Relaxed structures from a DFT study of gaseous NbF5; name: niobium pentafluoride

They can include metastable forms and fragments. An ion may have rearranged or come apart. Learned potentials proposed many of the starting structures.

The cation of NbF5 (5 F and 1 Nb atoms, charge +1, doublet), relaxed in ωB97X-D3(BJ):
6
pbc="F F F"
Nb -0.144 0.167 0.319
F -0.827 0.843 1.821
F 0.843 -0.973 -1.86
F -0.555 -1.578 0.342
F 1.616 0.485 0.395
F -0.935 1.056 -1.017

The anion of NbF5 (5 F and 1 Nb atoms, charge -1, doublet), relaxed in ωB97X-D3(BJ):
6
pbc="F F F"
Nb -0.016 0.038 -0.026
F -0.804 0.85 1.604
F 0.742 -0.711 -1.699
F -0.967 -1.592 0.3
F 1.687 -0.106 0.84
F -0.642 1.521 -1.019
